Relaxed structures from a DFT study of the aqueous cleavage of the Ge-H bond of Ge(GeH3)3-H (a cluster model of germanium) by HF; 3 further explicit waters

They can include metastable forms and fragments. Learned potentials proposed many of the starting structures.

The reactants' complex (1 F, 4 Ge, 17 H and 3 O atoms, singlet), relaxed in B3LYP-D4 in a continuum of water:
25
pbc="F F F"
Ge 0.121 -3.283 -0.136
Ge -1.28 -1.52 -1.067
Ge 0.099 0.199 -2.115
Ge -2.752 -0.606 0.651
H -2.176 -2.14 -2.168
F 1.42 3.568 0.031
O 3.125 1.475 0.746
O 0.865 0.303 1.836
O -0.501 2.396 0.9
H 1.025 -2.702 0.974
H 1.036 -3.904 -1.213
H -0.728 -4.412 0.487
H 0.435 -0.199 -3.57
H -0.637 1.555 -2.148
H 1.426 0.388 -1.355
H -3.245 0.804 0.26
H -3.989 -1.512 0.837
H -2.031 -0.502 2.009
H 2.643 2.266 0.427
H 1.73 0.603 1.463
H 3.367 0.997 -0.063
H -0.106 1.543 1.245
H 0.684 -0.548 1.408
H 0.578 3.092 0.372
H -1.111 2.139 0.189

The products' complex (1 F, 4 Ge, 17 H and 3 O atoms, singlet), relaxed in B3LYP-D4 in a continuum of water:
25
pbc="F F F"
Ge 1.666 -1.045 0.699
Ge -0.524 -1.29 -0.368
Ge -1.73 -3.346 0.177
Ge -0.609 -0.58 -2.708
H 2.229 2.127 -1.484
F -1.568 0.012 0.471
O -0.792 0.895 3.063
O 1.011 2.717 1.88
O -0.625 2.516 -0.339
H 2.593 -2.123 0.105
H 2.253 0.346 0.402
H 1.553 -1.249 2.22
H -3.156 -3.289 -0.401
H -0.971 -4.534 -0.443
H -1.798 -3.52 1.706
H 0.119 0.767 -2.878
H 0.087 -1.65 -3.57
H -2.075 -0.433 -3.156
H 2.465 2.754 -1.844
H -0.123 1.541 2.743
H -1.134 0.503 2.239
H 0.5 2.694 1.035
H 1.815 2.209 1.69
H -0.129 2.305 -1.145
H -1.056 1.674 -0.094
